Relaxed structures from a DFT study of N on O's site in amorphous In-Ga-Zn oxide (In:Ga:Zn = 1:1:2)

They can include metastable forms and reference structures, such as a clean host or a free molecule. Learned potentials proposed many of the starting structures, and made any amorphous part.

A periodic cell (Ga18In18NO89Zn36, charge +1), relaxed in r2SCAN:
162
Lattice="12.7268 0 0 0 12.7268 0 0 0 12.7268" pbc="T T T"
In 4.511 2.392 0.38
Zn 10.65 9.771 0.405
O 5.963 10.122 0.548
O 4.531 0.245 0.643
Ga 10.571 2.382 0.727
Ga 2.246 5.006 0.802
O 3.618 6.273 0.753
O 11.125 0.456 0.861
Zn 7.804 1.002 0.929
In 5.753 5.859 0.892
Zn 0.426 0.306 1.045
O 12.194 8.602 0.98
O 7.875 4.92 1.103
Ga 9.668 5.464 1.138
Zn 8.027 10.757 1.141
O 1.102 11.305 1.168
O 10.929 4.108 1.449
O 0.533 2.167 1.536
Zn 2.764 7.946 1.561
O 6.364 1.985 1.825
O 10.672 10.696 2.171
O 8.509 12.322 2.252
O 3.654 2.376 2.397
O 5.892 7.603 2.354
Zn 7.083 3.662 2.503
Ga 10.397 12.58 2.485
O 10.036 1.86 2.607
O 1.842 4.63 2.578
O 9.403 6.546 2.59
In 5.402 9.639 2.557
O 3.319 9.782 2.607
Ga 2.102 11.167 2.642
In 4.859 0.613 2.759
In 12.58 3.827 2.766
O 5.602 4.926 2.832
Zn 12.718 8.798 2.831
O 8.064 9.446 2.81
Zn 7.797 7.515 2.857
Zn 1.851 1.788 2.974
O 5.827 11.557 3.136
O 1.677 7.733 3.181
O 2.673 0.026 3.34
Ga 9.833 9.722 3.469
In 4.031 3.866 3.775
O 12.197 5.593 3.85
O 11.083 8.426 3.847
Ga 10.695 6.654 3.86
O 0.88 10.374 3.893
O 11.483 12.641 4.016
Ga 9.261 2.347 4.146
Zn 1.617 5.984 4.063
In 5.247 6.722 4.229
In 7.601 11.726 4.186
O 7.95 3.67 4.296
O 0.677 2.63 4.404
In 2.58 9.119 4.643
O 3.565 5.677 4.654
O 8.045 0.973 4.754
O 4.837 1.067 4.839
O 7.246 7.006 4.832
O 4.708 8.691 4.786
O 9.248 10.627 4.951
Ga 12.431 11.38 4.989
Zn 12.041 1.431 5.297
N 4.925 2.515 5.255
Zn 3.072 0.033 5.351
Zn 8.146 5.304 5.36
O 9.993 5.916 5.37
Zn 6.812 2.395 5.6
Zn 7.526 8.786 5.622
O 3.385 10.899 5.609
O 10.336 2.425 5.663
O 6.692 10.503 5.694
O 1.202 5.245 5.933
Zn 11.955 5.392 5.941
O 11.75 10.039 6.038
Ga 4.955 10.121 6.09
O 0.446 12.646 6.077
O 1.64 8.237 6.246
Zn 9.12 0.868 6.401
In 1.581 3.284 6.432
O 2.54 1.384 6.585
Ga 0.017 8.77 6.894
O 11.734 7.226 7.018
O 8.802 8.576 7.036
In 9.916 10.373 7.009
Zn 4.257 2.301 7.117
Zn 2.154 6.527 7.064
Zn 9.692 6.783 7.102
O 10.225 12.364 7.147
O 7.842 2.07 7.25
Zn 9.673 3.52 7.425
O 8.382 5.057 7.351
O 0.179 2.265 7.603
O 3.997 6.583 7.606
Ga 1.06 0.612 7.694
O 11.405 4.65 7.667
O 3.131 3.698 7.899
O 5.054 9.674 7.863
O 5.256 1.014 8.148
Ga 7.047 1.107 8.622
Ga 4.053 5.1 8.642
Zn 5.014 7.888 8.616
O 0.204 9.489 8.561
Ga 11.852 6.268 8.67
Zn 10.688 0.448 8.752
O 5.747 4.379 8.906
Ga 7.342 5.32 8.893
O 1.05 6.518 8.857
O 6.828 7.095 8.859
O 2.361 0.051 8.977
O 10.197 2.384 8.996
Zn 6.068 10.718 9.018
O 7.406 12.056 8.985
O 10.02 6.975 9.153
In 8.442 8.384 9.166
O 9.819 10.049 9.234
O 12.526 12.703 9.206
In 12.053 3.274 9.317
In 1.608 8.44 9.666
In 4.2 0.367 9.756
Zn 11.563 9.608 10.004
O 3.666 8.289 10.09
O 7.223 1.983 10.214
O 11.79 5.227 10.24
O 7.135 9.607 10.277
Ga 1.222 12.155 10.273
O 1.091 3.381 10.386
O 8.28 4.757 10.429
O 3.342 5.351 10.372
O 9.751 0.153 10.494
Zn 5.815 3.254 10.454
Zn 9.107 2.071 10.648
Zn 1.119 5.42 10.609
Zn 2.966 3.433 10.66
Zn 9.935 5.71 10.72
O 1.825 10.503 10.707
In 8.51 11.24 10.714
O 4.823 11.391 10.817
O 4.284 2.053 10.913
O 12.703 8.248 11.018
Zn 3.646 9.881 11.298
In 11.511 0.167 11.521
Zn 4.013 6.897 11.486
O 11.69 10.773 11.67
O 0.911 0.496 11.773
O 11.494 2.354 11.756
O 5.917 7.154 12.028
Zn 6.857 8.789 12.037
Zn 7.715 3.953 12.128
Zn 0.761 2.569 12.177
O 7.389 12.284 12.345
O 5.727 3.978 12.36
O 8.84 9.782 12.393
O 0.912 5.749 12.527
O 10.26 6.446 12.467
Zn 12.141 6.977 12.477
In 0.773 9.764 12.461
Ga 5.625 11.801 12.495
O 8.853 2.373 12.643
O 2.684 8.847 12.635
O 2.656 3.408 12.679

A periodic cell (Ga18In18NO89Zn36, charge +1), relaxed in HSE06:
162
Lattice="12.7268 0 0 0 12.7268 0 0 0 12.7268" pbc="T T T"
In 4.509 2.409 0.385
Zn 10.665 9.792 0.407
O 5.936 10.126 0.523
O 4.544 0.274 0.636
O 3.612 6.265 0.746
Ga 10.557 2.376 0.75
Ga 2.232 5.009 0.788
O 11.125 0.45 0.885
Zn 7.798 0.996 0.938
In 5.74 5.855 0.897
Zn 0.427 0.313 1.043
O 12.214 8.623 0.978
O 7.886 4.93 1.09
Ga 9.675 5.47 1.14
Zn 8.026 10.759 1.135
O 1.115 11.318 1.173
O 0.533 2.17 1.541
O 10.913 4.1 1.47
Zn 2.764 7.943 1.558
O 6.368 1.99 1.84
O 10.664 10.697 2.181
O 8.509 12.313 2.268
O 3.684 2.416 2.415
O 5.858 7.626 2.363
Zn 7.123 3.67 2.487
O 1.775 4.653 2.536
In 5.385 9.656 2.521
Ga 10.389 12.574 2.498
O 10.027 1.853 2.618
O 9.393 6.544 2.59
O 3.321 9.797 2.628
Ga 2.107 11.18 2.647
In 4.864 0.619 2.743
In 12.568 3.836 2.763
O 5.654 4.948 2.832
Zn 12.724 8.791 2.837
O 8.069 9.433 2.771
Zn 7.777 7.511 2.856
Zn 1.874 1.841 2.961
O 5.841 11.562 3.086
O 1.688 7.735 3.191
O 2.682 0.048 3.315
Ga 9.822 9.707 3.453
In 4.172 3.836 3.815
O 11.076 8.419 3.826
O 12.169 5.582 3.864
Ga 10.681 6.652 3.86
O 0.881 10.39 3.894
Zn 1.647 5.96 4.043
O 11.444 12.62 4.045
Ga 9.258 2.329 4.158
In 5.238 6.751 4.233
In 7.586 11.716 4.181
O 7.956 3.655 4.307
O 0.675 2.645 4.396
O 3.603 5.63 4.614
In 2.565 9.127 4.646
O 8.06 0.943 4.762
O 4.849 1.054 4.818
O 7.232 7.024 4.824
O 4.658 8.668 4.827
O 9.182 10.532 4.962
Ga 12.431 11.379 4.998
Zn 3.085 0.028 5.328
Zn 12.052 1.434 5.273
N 4.967 2.455 5.261
Zn 8.137 5.316 5.356
O 9.973 5.937 5.372
Zn 6.851 2.37 5.624
Zn 7.571 8.831 5.594
O 3.373 10.894 5.614
O 10.334 2.405 5.665
O 6.646 10.508 5.654
O 1.222 5.242 5.921
Zn 11.967 5.405 5.93
O 11.748 10.036 6.041
Ga 4.933 10.102 6.097
O 0.433 12.652 6.078
O 1.632 8.246 6.245
Zn 9.139 0.856 6.403
In 1.599 3.286 6.408
O 2.541 1.381 6.559
Ga 0.017 8.769 6.899
O 11.732 7.23 7.017
In 9.924 10.346 7.017
Zn 4.26 2.268 7.117
Zn 2.144 6.538 7.068
Zn 9.687 6.781 7.106
O 8.792 8.576 7.053
O 10.178 12.322 7.185
O 7.861 2.042 7.273
Zn 9.666 3.515 7.436
O 8.368 5.049 7.352
O 0.213 2.285 7.587
O 11.401 4.656 7.646
O 3.989 6.573 7.612
Ga 1.067 0.621 7.683
O 3.15 3.698 7.851
O 5.064 9.678 7.867
O 5.264 1.015 8.187
Ga 4.059 5.084 8.627
Zn 5.004 7.888 8.603
O 0.205 9.483 8.562
Ga 7.056 1.101 8.65
Ga 11.845 6.269 8.658
Zn 10.7 0.428 8.762
O 5.751 4.383 8.913
Ga 7.343 5.324 8.901
O 1.037 6.535 8.857
O 6.829 7.096 8.878
O 2.361 0.078 8.987
O 10.23 2.377 8.999
Zn 6.063 10.717 9.043
O 7.398 12.057 9.023
O 10.018 6.977 9.151
In 8.44 8.379 9.166
O 9.816 10.031 9.241
O 12.543 12.704 9.166
In 12.071 3.286 9.267
In 1.595 8.446 9.676
In 4.186 0.382 9.773
Zn 11.567 9.62 10.009
O 3.642 8.283 10.097
O 7.25 2.003 10.22
O 11.785 5.211 10.208
O 7.147 9.598 10.282
Ga 1.206 12.162 10.259
O 1.074 3.373 10.383
O 8.281 4.77 10.435
O 3.344 5.333 10.351
O 9.762 0.136 10.505
Zn 5.817 3.248 10.454
Zn 1.103 5.413 10.59
Zn 9.136 2.062 10.659
Zn 2.949 3.434 10.682
Zn 9.944 5.716 10.72
O 1.815 10.517 10.7
In 8.514 11.231 10.718
O 4.809 11.411 10.82
O 4.283 2.062 10.92
O 12.711 8.27 11.025
Zn 3.628 9.886 11.29
Zn 4.021 6.871 11.467
In 11.495 0.169 11.555
O 11.707 10.789 11.672
O 0.881 0.493 11.76
O 11.469 2.339 11.79
O 5.91 7.144 12.047
Zn 6.831 8.791 12.029
Zn 7.718 3.952 12.128
Zn 0.731 2.567 12.174
O 5.726 3.976 12.373
O 8.858 9.808 12.386
O 7.385 12.277 12.355
O 0.923 5.765 12.497
O 10.284 6.432 12.471
Zn 12.157 7 12.483
In 0.781 9.788 12.463
Ga 5.622 11.813 12.489
O 8.848 2.369 12.658
O 2.651 3.403 12.687
O 2.677 8.888 12.66

A periodic cell (Ga18In18NO89Zn36, net moment 1 μB), relaxed in r2SCAN:
162
Lattice="12.7268 0 0 0 12.7268 0 0 0 12.7268" pbc="T T T"
In 4.457 2.433 0.407
O 4.441 0.302 0.547
Zn 10.701 9.87 0.506
Ga 10.573 2.389 0.723
Ga 2.104 4.954 0.848
O 11.166 0.444 0.9
Zn 7.8 0.963 0.879
In 5.652 5.802 0.903
O 3.51 6.181 0.893
O 7.835 4.993 1.023
O 12.182 8.608 1.024
Zn 0.507 0.268 1.068
Ga 9.633 5.515 1.101
Zn 8.081 10.858 1.217
O 1.196 11.264 1.19
O 10.908 4.166 1.313
O 0.62 2.093 1.572
Zn 2.59 7.824 1.65
O 6.389 1.984 1.747
In 5.288 9.61 2.085
O 8.657 12.455 2.248
O 5.843 7.64 2.31
O 10.816 10.726 2.318
Zn 7.114 3.673 2.445
O 6.162 11.42 2.38
O 3.789 2.406 2.509
O 1.548 4.581 2.534
In 4.973 0.525 2.63
O 9.396 6.59 2.555
Ga 10.516 12.616 2.572
O 10.452 2.009 2.718
O 8.186 9.424 2.719
O 3.315 9.714 2.669
Ga 2.166 11.175 2.701
In 12.383 3.67 2.796
O 5.626 4.923 2.824
Zn 7.764 7.534 2.849
Zn 12.645 8.821 2.898
Zn 1.962 1.876 3.056
O 2.856 0.026 3.287
O 1.56 7.698 3.281
Ga 9.837 9.758 3.536
O 12.05 5.468 3.924
Ga 10.615 6.626 3.898
O 11.038 8.405 3.935
O 0.916 10.404 3.931
In 4.275 3.715 4.041
O 8.226 3.816 3.998
Zn 1.543 5.846 4.045
Ga 9.398 2.453 4.133
In 7.439 11.778 4.099
O 11.543 12.665 4.141
In 5.144 6.691 4.189
O 0.667 2.619 4.423
O 3.477 5.564 4.539
O 5.619 0.35 4.628
O 8.316 0.962 4.63
In 2.514 9.088 4.711
O 7.162 6.94 4.774
O 9.17 10.736 4.954
O 4.462 8.439 5.096
Ga 12.524 11.412 5.065
Zn 3.614 0.13 5.254
Zn 12.098 1.476 5.321
Zn 8.028 5.195 5.34
O 6.551 10.312 5.332
Zn 6.741 1.834 5.429
O 9.865 5.922 5.398
O 3.299 2.066 5.548
N 5.659 3.364 5.596
Zn 7.47 8.688 5.569
O 3.433 10.971 5.609
O 10.41 2.482 5.71
Zn 11.889 5.27 5.929
O 1.162 5.185 5.98
Ga 4.913 10.012 6.062
O 11.752 10.077 6.054
O 0.649 12.684 6.101
Zn 9.315 0.792 6.28
In 1.728 3.221 6.359
O 1.597 8.286 6.366
Ga 12.673 8.772 6.948
O 11.67 7.23 7.021
O 8.745 8.599 6.999
In 9.873 10.392 6.968
Zn 4.664 2.786 7.127
Zn 2.073 6.518 7.055
Zn 9.62 6.761 7.092
O 7.959 1.855 7.193
O 10.416 12.35 7.167
O 8.292 4.992 7.35
Zn 9.552 3.435 7.424
O 0.318 2.222 7.578
O 11.344 4.62 7.666
O 3.9 6.545 7.664
Ga 0.703 0.439 7.843
O 5.195 9.637 7.829
O 5.291 1.12 7.995
O 3.127 3.594 8.018
Ga 7.085 1.048 8.579
Ga 11.792 6.257 8.646
Zn 4.95 7.877 8.59
O 0.171 9.55 8.594
Ga 3.944 5.107 8.741
Zn 10.487 0.386 8.845
O 2.231 0.061 8.882
O 5.661 4.381 8.943
Ga 7.277 5.305 8.887
O 0.98 6.54 8.863
O 6.786 7.09 8.903
O 10.2 2.358 9.017
O 7.452 12.006 8.952
O 9.941 6.952 9.119
In 8.404 8.4 9.121
Zn 5.99 10.781 9.071
O 9.792 10.051 9.226
In 12.046 3.282 9.252
O 12.413 12.602 9.332
In 4.099 0.538 9.527
In 1.579 8.458 9.659
Zn 11.53 9.64 10.042
O 3.634 8.319 10.091
O 7.209 1.948 10.173
O 11.726 5.216 10.216
O 7.119 9.608 10.285
Ga 1.254 12.126 10.334
O 1.017 3.366 10.404
O 8.243 4.713 10.406
O 3.2 5.368 10.434
Zn 5.8 3.21 10.46
O 9.699 0.161 10.598
Zn 1.03 5.423 10.61
O 4.77 11.581 10.559
Zn 9.083 2.106 10.662
Zn 2.889 3.428 10.671
Zn 9.879 5.71 10.705
O 1.896 10.498 10.783
In 8.486 11.219 10.771
O 4.226 2.077 10.864
O 12.674 8.27 11.024
Zn 3.681 9.839 11.402
In 11.509 0.158 11.57
Zn 3.684 6.932 11.626
Zn 6.378 8.669 11.711
O 11.764 10.793 11.697
O 0.936 0.493 11.781
O 11.485 2.321 11.775
O 5.655 7.027 11.994
Zn 7.682 3.958 12.126
Zn 0.736 2.54 12.213
O 5.692 3.952 12.345
Ga 5.483 11.892 12.294
O 10.205 6.506 12.418
O 7.273 12.208 12.372
O 0.878 5.798 12.504
Zn 12.087 6.998 12.483
In 0.786 9.717 12.497
O 8.958 9.998 12.464
O 2.603 8.612 12.647
O 8.841 2.368 12.664
O 2.6 3.389 12.696
O 5.256 10.042 12.71

A periodic cell (Ga18In18NO89Zn36, net moment 1 μB), relaxed in HSE06:
162
Lattice="12.7268 0 0 0 12.7268 0 0 0 12.7268" pbc="T T T"
In 4.454 2.436 0.405
O 4.458 0.317 0.545
Zn 10.72 9.895 0.496
Ga 10.56 2.371 0.756
Ga 2.115 4.958 0.829
O 11.172 0.423 0.914
Zn 7.789 0.955 0.885
In 5.647 5.797 0.899
O 3.515 6.183 0.871
O 7.844 4.991 1.023
O 12.2 8.63 1.017
Zn 0.498 0.272 1.064
Ga 9.641 5.501 1.115
Zn 8.094 10.851 1.201
O 1.208 11.273 1.192
O 10.895 4.14 1.368
O 0.614 2.101 1.585
Zn 2.605 7.828 1.639
O 6.387 1.985 1.757
In 5.285 9.622 2.088
O 5.824 7.657 2.313
O 10.796 10.727 2.316
O 8.639 12.432 2.256
Zn 7.123 3.682 2.442
O 6.144 11.425 2.376
O 3.797 2.422 2.51
O 1.562 4.609 2.518
In 4.975 0.539 2.625
O 9.392 6.573 2.563
Ga 10.494 12.612 2.578
O 10.386 1.956 2.712
O 8.187 9.407 2.679
O 3.325 9.728 2.677
Ga 2.171 11.178 2.701
In 12.42 3.706 2.788
O 5.641 4.943 2.814
Zn 7.755 7.525 2.838
Zn 12.65 8.823 2.896
Zn 1.968 1.883 3.058
O 2.86 0.032 3.272
O 1.574 7.716 3.273
Ga 9.823 9.747 3.515
O 12.059 5.486 3.918
Ga 10.619 6.629 3.893
O 11.033 8.406 3.909
O 0.92 10.417 3.933
In 4.298 3.735 4.018
O 8.204 3.785 4.027
Zn 1.573 5.864 4.038
Ga 9.372 2.421 4.14
In 7.418 11.768 4.088
In 5.154 6.719 4.188
O 11.519 12.642 4.151
O 0.652 2.636 4.411
O 3.51 5.571 4.512
O 5.603 0.342 4.613
O 8.303 0.923 4.642
In 2.509 9.098 4.709
O 7.164 6.96 4.766
O 9.119 10.652 4.958
O 4.434 8.426 5.113
Ga 12.521 11.409 5.07
Zn 3.611 0.119 5.236
Zn 12.092 1.471 5.291
Zn 8.048 5.215 5.327
O 6.509 10.301 5.282
Zn 6.734 1.805 5.447
O 9.875 5.938 5.395
O 3.272 2.055 5.553
N 5.622 3.329 5.587
Zn 7.511 8.729 5.551
O 3.42 10.96 5.614
O 10.394 2.454 5.706
Zn 11.916 5.309 5.925
O 1.188 5.191 5.97
Ga 4.898 10 6.061
O 11.756 10.074 6.062
O 0.622 12.689 6.107
Zn 9.298 0.79 6.296
In 1.731 3.232 6.344
O 1.586 8.283 6.343
O 11.675 7.236 7.026
O 8.746 8.596 7.012
Ga 12.682 8.773 6.955
In 9.88 10.369 6.965
Zn 4.619 2.738 7.12
Zn 2.077 6.533 7.065
Zn 9.62 6.754 7.101
O 7.941 1.846 7.204
O 10.361 12.319 7.183
Zn 9.554 3.435 7.424
O 8.297 4.996 7.353
O 0.35 2.234 7.575
O 11.356 4.629 7.649
O 3.9 6.544 7.678
Ga 0.725 0.454 7.84
O 5.208 9.644 7.822
O 5.281 1.11 8.032
O 3.12 3.607 8.007
Ga 7.078 1.05 8.599
Ga 11.794 6.263 8.645
Zn 4.958 7.881 8.578
O 0.188 9.541 8.598
Ga 3.953 5.099 8.736
Zn 10.511 0.382 8.845
O 2.233 0.068 8.899
Ga 7.285 5.309 8.894
O 0.976 6.559 8.869
O 6.801 7.093 8.911
O 10.228 2.358 9.015
O 5.668 4.397 8.958
O 7.439 12.015 8.981
O 9.95 6.96 9.126
In 8.412 8.399 9.122
Zn 5.989 10.774 9.088
In 12.063 3.295 9.208
O 9.794 10.039 9.224
O 12.423 12.612 9.312
In 4.091 0.531 9.554
In 1.577 8.461 9.678
Zn 11.538 9.652 10.04
O 3.626 8.322 10.093
O 7.228 1.969 10.175
O 11.728 5.205 10.192
O 7.134 9.599 10.286
Ga 1.233 12.127 10.331
O 0.998 3.357 10.402
O 8.246 4.724 10.415
O 3.199 5.358 10.424
Zn 5.797 3.208 10.459
O 9.71 0.151 10.597
Zn 1.021 5.415 10.604
O 4.768 11.585 10.574
Zn 9.105 2.097 10.669
Zn 2.872 3.426 10.674
Zn 9.891 5.713 10.706
O 1.89 10.511 10.782
In 8.488 11.219 10.761
O 4.221 2.082 10.862
O 12.684 8.286 11.032
Zn 3.672 9.843 11.405
In 11.497 0.167 11.588
Zn 3.712 6.923 11.605
Zn 6.391 8.676 11.726
O 11.786 10.812 11.688
O 0.913 0.493 11.775
O 11.466 2.312 11.816
O 5.673 7.028 12.01
Zn 7.686 3.955 12.13
Zn 0.714 2.54 12.212
Ga 5.488 11.888 12.305
O 5.692 3.945 12.358
O 10.233 6.471 12.433
O 8.98 10.013 12.441
O 7.274 12.199 12.37
O 0.876 5.79 12.499
Zn 12.102 7.016 12.492
In 0.796 9.737 12.497
O 2.598 8.635 12.65
O 8.84 2.36 12.675
O 2.6 3.384 12.698
O 5.262 10.042 12.717

A periodic cell (Ga18In18NO89Zn36, charge -1), relaxed in r2SCAN:
162
Lattice="12.7268 0 0 0 12.7268 0 0 0 12.7268" pbc="T T T"
In 4.473 2.454 0.44
O 4.436 0.317 0.54
Zn 10.692 9.843 0.524
Ga 10.582 2.374 0.743
O 11.19 0.398 0.907
Zn 7.804 0.944 0.881
Ga 2.089 4.965 0.854
In 5.646 5.814 0.897
O 3.492 6.191 0.899
O 7.83 5.024 0.985
O 12.191 8.595 1.046
Zn 0.531 0.28 1.089
Ga 9.626 5.527 1.1
Zn 8.072 10.84 1.24
O 1.201 11.268 1.192
O 10.893 4.167 1.301
O 0.647 2.102 1.575
O 6.397 1.983 1.723
Zn 2.589 7.833 1.674
In 5.279 9.613 2.068
O 8.666 12.447 2.248
O 5.797 7.642 2.311
O 10.796 10.679 2.339
Zn 7.145 3.68 2.416
O 6.159 11.418 2.39
O 3.836 2.434 2.538
O 1.467 4.626 2.513
O 9.381 6.651 2.509
In 4.976 0.526 2.622
Ga 10.529 12.574 2.571
O 10.524 1.984 2.71
O 8.152 9.408 2.732
O 3.307 9.705 2.675
Ga 2.157 11.17 2.713
In 12.349 3.662 2.807
O 5.64 4.916 2.784
Zn 7.716 7.504 2.885
Zn 12.597 8.716 2.945
Zn 2.011 1.934 3.072
O 2.866 0.025 3.272
O 1.558 7.671 3.309
Ga 9.808 9.71 3.553
O 8.387 3.878 3.826
O 0.91 10.384 3.939
O 11.946 5.426 3.956
Ga 10.465 6.544 3.963
O 10.978 8.334 3.977
Ga 9.437 2.466 4.102
Zn 1.585 5.804 4.064
In 7.434 11.8 4.118
O 11.555 12.643 4.137
In 4.469 3.636 4.156
In 5.12 6.651 4.207
O 0.688 2.629 4.416
O 3.496 5.469 4.543
O 5.651 0.401 4.62
O 8.328 0.991 4.618
In 2.502 9.087 4.725
O 7.115 6.936 4.777
O 9.17 10.751 4.945
O 4.439 8.427 5.118
Ga 12.518 11.389 5.071
Zn 3.647 0.16 5.243
Zn 12.133 1.471 5.292
Zn 6.763 1.927 5.421
Zn 7.673 4.92 5.437
O 9.662 5.811 5.402
O 6.553 10.319 5.356
O 3.359 2.096 5.465
N 6.012 3.688 5.615
Zn 7.423 8.655 5.575
O 3.444 10.995 5.602
O 10.448 2.462 5.689
Zn 11.858 5.211 5.91
O 1.155 5.175 5.975
O 11.729 10.056 6.045
Ga 4.906 10.01 6.063
O 0.64 12.671 6.101
Zn 9.356 0.786 6.24
In 1.823 3.227 6.323
O 1.571 8.285 6.375
Ga 12.623 8.725 6.929
O 11.614 7.187 6.971
O 8.716 8.588 7.002
In 9.847 10.375 6.958
Zn 4.95 3.046 7.11
Zn 2.053 6.511 7.052
Zn 9.514 6.679 7.069
O 8.046 1.863 7.213
O 10.402 12.325 7.176
Zn 9.543 3.419 7.44
O 8.304 4.981 7.464
O 0.4 2.24 7.563
O 11.339 4.591 7.648
O 3.874 6.573 7.688
Ga 0.73 0.451 7.832
O 5.181 9.652 7.838
O 3.234 3.611 7.939
O 5.364 1.251 7.971
Ga 7.137 1.074 8.583
Ga 11.75 6.244 8.612
Zn 4.941 7.894 8.606
O 0.119 9.508 8.58
Zn 10.506 0.373 8.844
Ga 3.931 5.126 8.754
O 0.944 6.541 8.842
O 2.264 0.062 8.862
O 10.248 2.341 9.035
O 5.656 4.396 8.969
Ga 7.279 5.317 8.956
O 6.769 7.101 8.951
O 7.45 12.024 8.961
O 9.94 6.954 9.121
In 8.402 8.399 9.121
Zn 5.983 10.804 9.071
In 12.09 3.274 9.209
O 9.78 10.047 9.236
O 12.446 12.616 9.326
In 4.133 0.613 9.444
In 1.556 8.457 9.642
O 3.607 8.331 10.095
Zn 11.513 9.621 10.052
O 7.258 1.975 10.182
O 11.722 5.194 10.186
O 7.111 9.623 10.281
Ga 1.295 12.15 10.328
O 1.035 3.357 10.406
O 3.176 5.383 10.437
Zn 5.813 3.196 10.471
O 8.245 4.732 10.463
O 4.757 11.641 10.521
O 9.72 0.146 10.602
Zn 1.006 5.425 10.589
Zn 9.138 2.105 10.682
Zn 2.905 3.451 10.721
Zn 9.893 5.713 10.713
O 1.88 10.5 10.775
In 8.485 11.22 10.78
O 4.229 2.085 10.862
O 12.68 8.269 11.036
Zn 3.657 9.852 11.401
In 11.53 0.137 11.579
Zn 3.642 6.954 11.648
Zn 6.35 8.68 11.691
O 11.749 10.77 11.707
O 0.953 0.492 11.783
O 11.492 2.299 11.802
O 5.616 7.049 11.994
Zn 7.685 3.926 12.145
Zn 0.738 2.54 12.223
O 5.687 3.961 12.337
Ga 5.466 11.923 12.257
O 10.223 6.514 12.417
O 7.262 12.204 12.366
O 0.882 5.799 12.48
Zn 12.096 6.997 12.501
In 0.777 9.721 12.508
O 8.951 9.998 12.476
O 8.854 2.347 12.679
O 2.607 3.397 12.72
O 2.595 8.622 12.664
O 5.228 10.071 12.686

A periodic cell (Ga18In18NO89Zn36, charge -1), relaxed in HSE06:
162
Lattice="12.7268 0 0 0 12.7268 0 0 0 12.7268" pbc="T T T"
O 2.607 3.396 0.001
In 4.473 2.462 0.444
O 4.458 0.336 0.526
Zn 10.706 9.86 0.517
Ga 10.573 2.354 0.775
Ga 2.095 4.968 0.845
O 11.205 0.373 0.921
Zn 7.798 0.932 0.884
In 5.642 5.81 0.894
O 3.493 6.192 0.887
O 7.835 5.022 0.983
O 12.207 8.61 1.042
Zn 0.536 0.29 1.095
Ga 9.629 5.511 1.114
Zn 8.087 10.831 1.227
O 1.21 11.272 1.19
O 10.879 4.14 1.349
O 0.653 2.111 1.598
O 6.401 1.981 1.723
Zn 2.6 7.838 1.671
In 5.271 9.627 2.064
O 5.776 7.66 2.303
O 10.776 10.673 2.337
O 8.653 12.426 2.253
Zn 7.144 3.688 2.412
O 6.139 11.422 2.391
O 3.856 2.45 2.529
O 1.468 4.657 2.504
O 9.37 6.637 2.512
In 4.98 0.54 2.606
Ga 10.515 12.566 2.575
O 10.475 1.927 2.706
O 8.147 9.398 2.704
O 3.312 9.708 2.675
Ga 2.161 11.167 2.707
In 12.374 3.688 2.803
O 5.647 4.933 2.777
Zn 7.704 7.501 2.873
Zn 12.594 8.704 2.947
Zn 2.033 1.95 3.12
O 2.879 0.02 3.242
O 1.566 7.686 3.309
Ga 9.793 9.697 3.537
O 8.38 3.839 3.832
O 0.917 10.396 3.943
O 11.929 5.429 3.959
Ga 10.45 6.539 3.965
O 10.965 8.327 3.96
Ga 9.417 2.425 4.106
Zn 1.622 5.818 4.059
In 7.418 11.786 4.106
O 11.534 12.615 4.146
In 4.483 3.642 4.158
In 5.122 6.675 4.193
O 0.646 2.656 4.413
O 3.528 5.475 4.526
O 5.633 0.4 4.6
O 8.308 0.953 4.632
In 2.495 9.098 4.723
O 7.099 6.965 4.763
O 9.13 10.689 4.947
O 4.414 8.425 5.123
Ga 12.517 11.384 5.078
Zn 3.65 0.157 5.203
Zn 12.12 1.462 5.261
O 3.281 2.103 5.34
O 6.52 10.322 5.329
Zn 6.747 1.903 5.423
Zn 7.676 4.916 5.423
O 9.629 5.826 5.397
N 6.016 3.675 5.603
Zn 7.439 8.684 5.566
O 3.432 10.994 5.608
O 10.428 2.427 5.687
Zn 11.894 5.229 5.905
O 1.185 5.18 5.966
Ga 4.891 10.007 6.06
O 11.733 10.052 6.055
O 0.613 12.677 6.109
Zn 9.335 0.779 6.258
In 1.842 3.237 6.308
O 1.562 8.288 6.358
Ga 12.627 8.722 6.935
In 9.85 10.353 6.948
O 11.617 7.185 6.97
O 8.71 8.588 7.012
Zn 2.053 6.529 7.057
Zn 9.509 6.669 7.072
O 8.039 1.86 7.232
Zn 5.043 3.121 7.181
O 10.345 12.293 7.196
Zn 9.541 3.407 7.446
O 8.304 4.971 7.477
O 0.453 2.257 7.571
O 11.348 4.592 7.629
O 3.869 6.579 7.706
Ga 0.758 0.467 7.83
O 5.191 9.661 7.83
O 3.258 3.629 7.9
O 5.373 1.277 8.008
Ga 7.145 1.078 8.609
Ga 11.748 6.242 8.605
Zn 4.942 7.905 8.599
O 0.13 9.492 8.584
Zn 10.537 0.36 8.849
Ga 3.919 5.13 8.758
O 0.937 6.551 8.848
O 2.276 0.071 8.874
O 10.283 2.332 9.036
O 5.656 4.398 8.957
Ga 7.286 5.324 8.965
O 6.776 7.102 8.956
O 7.439 12.033 8.993
O 9.94 6.955 9.119
In 8.405 8.396 9.118
Zn 5.982 10.799 9.088
In 12.109 3.283 9.171
O 9.778 10.031 9.235
O 12.465 12.621 9.306
In 4.134 0.622 9.454
In 1.549 8.454 9.66
O 3.593 8.335 10.097
Zn 11.519 9.628 10.051
O 7.285 2.003 10.188
O 11.716 5.181 10.161
O 7.122 9.611 10.281
Ga 1.287 12.155 10.325
O 1.017 3.353 10.409
O 3.174 5.376 10.434
Zn 5.814 3.197 10.471
O 8.235 4.755 10.477
O 4.758 11.656 10.521
O 9.739 0.126 10.605
Zn 0.986 5.416 10.591
Zn 9.171 2.084 10.695
Zn 2.886 3.452 10.74
Zn 9.899 5.718 10.715
O 1.874 10.511 10.775
In 8.492 11.213 10.773
O 4.225 2.099 10.851
O 12.688 8.279 11.045
Zn 3.645 9.856 11.405
In 11.527 0.137 11.603
Zn 3.656 6.955 11.643
Zn 6.362 8.687 11.707
O 11.766 10.778 11.701
O 0.936 0.491 11.777
O 11.476 2.283 11.84
O 5.624 7.054 12.011
Zn 0.719 2.538 12.233
Zn 7.691 3.917 12.151
O 5.688 3.955 12.343
Ga 5.473 11.925 12.254
O 10.247 6.477 12.432
O 7.266 12.191 12.36
O 0.878 5.789 12.48
Zn 12.108 7.011 12.514
In 0.783 9.735 12.508
O 8.965 10 12.458
O 8.857 2.337 12.689
O 2.587 8.634 12.665
O 5.228 10.076 12.685
